Relaxed surfaces of CdSnO3 (Pnma)

Miller indices refer to the conventional cell with roughly a = 5.6 Å, b = 7.9 Å, c = 5.5 Å. A slab's termination, or an adsorbate's site, needn't be the most stable one. Unless it was free, the lattice is the bulk crystal's, which may come from another functional.

A (010) slab (8 Cd, 24 O and 8 Sn atoms), relaxed in r2SCAN with the first 14 atoms held:
40
Lattice="5.4757 0 0 0 5.6004 0 0 0 28.6894" pbc="T T F"
Sn 2.738 0 11.619
Sn 0 2.8 11.619
O 3.802 1.693 12.095
O 4.412 4.493 12.095
Cd 5.411 0.259 13.595
O 0.616 2.519 13.595
Cd 2.802 3.059 13.595
O 2.122 5.319 13.595
O 3.802 1.693 15.095
O 4.412 4.493 15.095
Sn 2.738 0 15.571
Sn 0 2.8 15.571
O 1.064 1.107 16.047
O 1.674 3.907 16.047
O 3.756 1.708 7.183
O 4.457 4.508 7.183
Sn 5.349 2.79 7.721
Sn 2.864 5.59 7.721
O 1.162 1.23 8.059
O 1.576 4.03 8.059
Cd 2.609 2.564 9.544
Cd 0.129 5.364 9.544
O 3.397 0.268 9.665
O 4.816 3.069 9.665
O 1.079 1.122 11.093
O 1.659 3.922 11.093
Cd 2.666 2.525 17.537
Cd 0.072 5.325 17.537
O 3.361 0.282 17.553
O 4.853 3.082 17.553
O 1.044 1.083 19.029
O 1.694 3.883 19.029
Sn 2.756 0 19.533
Sn 5.458 2.8 19.533
O 3.732 1.752 20.014
O 4.482 4.552 20.014
Cd 0.158 0.298 21.315
Cd 2.58 3.098 21.315
O 0.511 2.455 21.477
O 2.227 5.256 21.477

A (100) slab (8 Cd, 24 O and 8 Sn atoms), relaxed in r2SCAN:
40
Lattice="5.4757 0 0 0 7.9046 0 0 0 24.9949" pbc="T T F"
O 4.372 4.048 7.249
O 4.372 7.809 7.249
Cd 5.394 5.928 7.663
O 2.099 5.928 7.913
Cd 5.26 1.976 8.104
Sn 2.803 4.053 8.452
Sn 2.803 7.803 8.452
O 3.097 1.976 8.659
O 0.98 0.348 9.196
O 0.98 3.605 9.196
O 3.755 4.407 10.162
O 3.755 7.45 10.162
Cd 2.814 1.976 10.973
Sn 0.083 4.011 11.029
O 0.725 5.928 10.981
Sn 0.083 7.846 11.029
O 5.024 1.976 11.183
Cd 2.884 5.928 11.554
O 1.731 0.443 12.179
O 1.731 3.509 12.179
O 4.469 4.396 12.816
O 4.469 7.461 12.816
Cd 0.147 1.976 13.441
O 2.286 5.928 13.811
Sn 2.821 0.059 13.966
O 3.463 1.976 14.013
Sn 2.821 3.894 13.966
Cd 0.076 5.928 14.022
O 1.017 0.454 14.833
O 1.017 3.498 14.833
O 3.718 4.3 15.799
O 3.718 7.557 15.799
O 0.359 5.928 16.336
Sn 0.066 0.101 16.543
Sn 0.066 3.851 16.543
Cd 2.522 5.928 16.891
O 4.837 1.976 17.082
Cd 2.656 1.976 17.332
O 1.635 0.095 17.745
O 1.635 3.857 17.745

A (001) slab (8 Cd, 24 O and 8 Sn atoms), relaxed in r2SCAN:
40
Lattice="5.6004 0 0 0 7.9046 0 0 0 24.7213" pbc="T T F"
O 4.668 0.061 7.374
O 4.668 3.891 7.374
O 2.49 5.928 7.531
Cd 0.125 5.928 7.862
Cd 0.05 1.976 8.044
O 2.384 1.976 8.293
Sn 2.932 4.045 8.307
Sn 2.932 7.811 8.307
O 1.143 4.343 9.273
O 1.143 7.514 9.273
O 3.813 4.349 10.1
O 3.813 7.508 10.1
O 5.272 1.976 10.32
Sn 0.026 0.014 10.952
Sn 0.026 3.938 10.952
Cd 2.539 5.928 11.018
Cd 3.084 1.976 11.069
O 0.305 5.928 11.533
O 1.705 0.494 12.047
O 1.705 3.459 12.047
O 4.505 0.494 12.674
O 4.505 3.459 12.674
O 3.105 5.928 13.188
Cd 0.284 1.976 13.653
Cd 5.339 5.928 13.704
Sn 2.826 0.014 13.77
Sn 2.826 3.938 13.77
O 2.472 1.976 14.401
O 1.013 4.349 14.622
O 1.013 7.508 14.622
O 3.944 4.343 15.448
O 3.944 7.514 15.448
O 5.184 1.976 16.429
Sn 0.132 4.045 16.415
Sn 0.132 7.811 16.415
Cd 2.85 1.976 16.677
Cd 2.925 5.928 16.859
O 5.291 5.928 17.19
O 1.868 0.061 17.347
O 1.868 3.891 17.347

A (121) slab (16 Cd, 48 O and 16 Sn atoms), relaxed in r2SCAN with the first 32 atoms held:
80
Lattice="7.8325 0 0 -0.1762 11.1265 0 0 0 25.1593" pbc="T T F"
O 0.048 4.197 10.553
Cd 7.78 1.616 11.027
Cd 3.774 1.551 11.093
Sn 2.002 4.238 11.189
Sn 5.918 4.238 11.189
O -0.048 9.165 11.154
Sn 1.914 9.801 11.189
Sn 5.83 9.801 11.189
O 3.876 10.437 11.224
Cd 0.23 6.925 11.285
Cd 4.056 6.86 11.35
O 3.956 4.279 11.825
O 6.148 6.09 12.127
O 2.381 8.095 12.235
O 1.623 2.512 12.254
O 6.638 0.25 12.406
O 1.37 5.47 12.753
O 6.385 3.208 12.905
O 5.452 8.752 12.924
O 1.684 10.757 13.032
O 4.052 1.442 13.335
Cd 3.776 9.987 13.809
O 3.956 6.41 13.936
Cd 7.602 9.922 13.874
Sn 2.09 1.483 13.97
Sn 6.007 1.483 13.97
Sn 2.002 7.046 13.97
Sn 5.918 7.046 13.97
O 0.048 7.682 14.005
Cd 0.228 4.104 14.132
Cd 4.235 4.169 14.066
O 0.128 1.523 14.606
O 5.72 8.894 7.426
O 1.56 10.769 7.375
O 5.643 3.247 7.46
O 1.622 5.112 7.567
O 3.834 6.723 7.747
Cd 3.751 9.764 8.001
Cd 3.827 4.368 8.054
O 4.04 0.849 8.241
Cd 7.569 4.263 8.2
Cd -0.114 9.661 8.213
O 0.118 2.01 8.37
Sn 2.004 1.26 8.473
Sn 5.909 1.58 8.502
Sn 1.927 6.847 8.483
Sn 5.667 7.208 8.493
O -0.106 7.242 8.661
O 2.192 8.736 9.255
O 5.566 5.335 9.391
O 2.661 2.984 9.514
O 6.321 10.982 9.462
O 5.197 8.21 10.129
O 1.716 0.433 10.277
O 5.681 2.402 10.337
O 2.27 6.019 10.269
O 2.328 3.318 14.822
O 6.293 5.287 14.882
O 5.562 10.828 14.891
O 2.635 8.637 15.03
O 5.347 2.737 15.645
O 1.511 5.865 15.697
O 2.443 0.385 15.769
O 5.641 8.112 15.904
O 0.106 9.605 16.498
Sn 2.1 4.141 16.657
Sn 6.004 4.461 16.686
Sn 2.165 9.639 16.667
Sn 5.905 10 16.676
O 0.059 3.71 16.789
O 3.969 4.872 16.918
Cd 0.114 7.186 16.947
Cd 0.44 1.457 16.959
Cd 4.182 1.353 17.105
Cd 4.081 7.083 17.158
O 3.999 10.124 17.412
O 6.387 0.609 17.592
O 2.366 2.473 17.7
O 2.113 7.953 17.733
O 6.273 6.078 17.784

A (120) slab (16 Cd, 48 O and 16 Sn atoms), relaxed in r2SCAN:
80
Lattice="5.4757 0 0 0 13.7091 0 0 0 26.856" pbc="T T F"
O 0.281 12.321 6.691
O 4.619 5.508 7.011
Cd 5.47 10.407 7.631
O 2.149 3.375 7.766
Cd 0.026 3.632 7.785
O 1.163 8.44 7.841
Sn 0.062 0.001 7.961
O 3.349 10.416 8.042
O 4.513 1.663 8.124
Sn 5.461 6.913 8.062
Cd 2.878 5.363 8.552
O 1.85 0.493 8.682
O 3.823 7.515 8.95
Cd 2.713 12.205 9.239
Sn 2.791 2.232 9.272
O 0.831 5.632 9.326
Sn 2.623 9.113 9.364
O 1.089 10.499 9.633
O 4.836 12.847 9.647
O 4.022 3.88 9.786
O 1.18 2.889 10.476
O 3.903 10.097 10.797
O 1.958 7.961 10.901
Cd 0.081 0.997 11.007
Sn 0.055 4.578 10.978
O 3.384 1.36 11.083
Sn 0.012 11.427 11.091
Cd 5.317 8.27 11.341
O 1.671 12.659 11.252
O 4.458 6.235 11.589
O 1.635 5.196 12.108
Cd 2.69 3.221 12.418
O 4.426 12.558 12.395
Sn 2.724 6.857 12.487
O 0.628 10.144 12.575
Sn 2.76 13.704 12.607
O 4.868 3.625 12.726
Cd 2.809 10.44 12.825
O 1.133 1.199 12.941
O 3.833 8.473 13.223
O 1.095 7.56 13.633
O 3.871 1.125 13.915
Cd 0.071 5.593 14.031
O 2.13 12.407 14.13
Sn 0.022 2.329 14.249
O 3.366 5.888 14.281
Sn 5.462 9.176 14.369
Cd 5.427 12.812 14.438
O 1.688 3.475 14.461
O 4.373 10.837 14.748
O 1.72 9.797 15.267
Cd 2.579 7.763 15.515
O 4.409 3.374 15.604
O 0.646 0.964 15.773
Cd 2.819 1.327 15.849
Sn 2.75 4.606 15.765
Sn 2.793 11.455 15.878
O 4.696 8.072 15.955
O 1.165 5.935 16.059
O 3.918 13.144 16.38
O 1.284 12.153 17.07
O 2.098 3.186 17.209
O 3.827 5.534 17.223
Sn 5.361 6.92 17.492
O 3.569 10.401 17.53
Sn 0.053 0.092 17.584
Cd 5.451 3.828 17.617
O 1.085 8.518 17.906
O 4.588 1.83 18.174
Cd 0.14 10.669 18.304
O 1.775 0.66 18.732
O 0.611 5.616 18.814
Sn 2.723 9.119 18.794
Sn 2.8 2.322 18.895
O 3.901 7.593 19.015
Cd 2.764 12.4 19.071
O 4.887 12.657 19.09
Cd 2.732 5.625 19.225
O 1.881 10.524 19.845
O 3.019 3.712 20.165

A (140) slab (24 Cd, 72 O and 24 Sn atoms), relaxed in r2SCAN:
120
Lattice="5.4757 0 0 0 23.7551 0 0 0 24.8578" pbc="T T F"
O 0.412 23.47 6.822
O 4.657 11.715 7.053
O 4.256 2.994 7.164
O 1.868 14.146 7.225
O 0.515 7.47 7.298
O 4.869 19.431 7.358
Sn 5.359 1.412 7.486
Cd 2.852 18.893 7.522
Cd 2.623 7.563 7.634
Sn 0.154 13.293 7.683
O 1.393 17.206 7.894
Cd 5.377 21.611 7.945
O 1.665 2.19 8.039
Cd 0.015 9.746 7.996
O 3.693 5.691 8.209
O 2.199 9.783 8.213
Sn 2.821 3.855 8.3
O 4.42 14.705 8.271
Cd 2.877 11.93 8.405
Sn 2.637 15.688 8.384
O 3.29 22.101 8.395
O 1.1 4.797 8.947
Cd 2.546 0.299 8.979
Sn 5.446 6.543 8.999
O 1.562 19.849 8.985
O 3.884 17.182 9.107
Sn 0.035 18.499 9.052
O 4.3 8.288 9.228
O 0.876 12.362 9.26
O 4.71 1.075 9.364
O 0.987 22.428 9.921
O 1.61 7.506 9.988
Cd 0.108 3.127 10.133
O 3.908 10.977 10.137
O 1.999 15.012 10.117
O 4.267 19.803 10.143
Sn 2.697 21.186 10.08
O 3.394 3.576 10.215
Sn 2.741 9.273 10.155
Cd 5.318 15.475 10.319
O 0.653 17.609 10.846
O 1.611 1.297 10.905
Cd 2.658 5.747 10.898
Sn 5.437 0.018 11.043
O 4.859 6.127 11.019
O 1.136 10.163 11.042
Sn 0.007 11.867 11.075
Cd 2.848 18.079 11.096
O 4.445 13.632 11.223
O 3.795 22.561 11.181
Cd 0.088 8.319 11.791
O 2.038 20.279 11.84
O 1.155 3.923 11.896
Cd 5.34 20.709 11.942
Sn 2.739 2.62 11.993
O 1.591 12.795 12.035
Sn 2.74 14.455 11.968
O 3.853 16.235 12.015
O 4.388 1.429 12.1
O 3.406 8.794 12.057
O 1.65 6.514 12.757
O 1.115 15.463 12.843
O 4.329 18.903 12.823
O 0.668 22.903 12.801
Sn 0.001 5.322 12.865
Cd 2.603 10.989 12.916
Sn 0.002 17.243 12.89
O 3.893 4.019 12.962
O 4.776 11.418 13.018
Cd 2.826 23.379 13.067
O 1.707 18.066 13.635
O 1.057 9.137 13.677
O 2.121 1.815 13.839
Sn 2.699 7.925 13.814
Cd 0.111 13.618 13.762
Sn 2.745 19.83 13.783
O 3.874 21.535 13.815
Cd 5.396 2.195 13.96
O 4.349 6.645 13.953
O 3.391 14.088 14.012
Cd 2.58 16.223 14.539
O 0.656 4.367 14.643
Cd 2.845 4.816 14.725
O 1.529 11.895 14.715
O 4.737 16.685 14.741
O 1.17 20.721 14.721
Sn 0.003 22.425 14.703
Sn 5.435 10.511 14.778
O 4.347 0.436 14.87
O 3.725 9.27 14.937
O 1.972 6.867 15.494
O 3.614 19.336 15.597
O 1.563 23.41 15.63
Sn 2.773 13.199 15.806
O 1.146 14.515 15.751
Sn 2.708 1.399 15.859
O 3.837 3.146 15.911
Cd 5.284 7.644 15.878
O 4.3 11.849 15.873
O 0.552 9.596 16.463
Sn 5.375 16.009 16.474
Cd 0.139 19.767 16.453
O 0.955 2.251 16.649
Sn 0.083 4.088 16.558
O 1.682 16.992 16.587
O 4.937 21.915 16.645
O 4.403 5.752 16.818
Cd 2.639 10.087 16.913
Cd 2.753 21.952 16.861
O 4.131 14.492 16.963
Cd 5.361 0.38 17.224
Sn 2.891 18.404 17.174
Cd 0.114 12.804 17.335
Sn 2.621 6.53 17.372
O 2.131 12.267 17.499
O 3.253 0.472 17.56
O 4.606 17.552 17.633
O 1.518 4.948 17.694
O 1.919 19.983 17.805
O 3.15 8.228 18.036
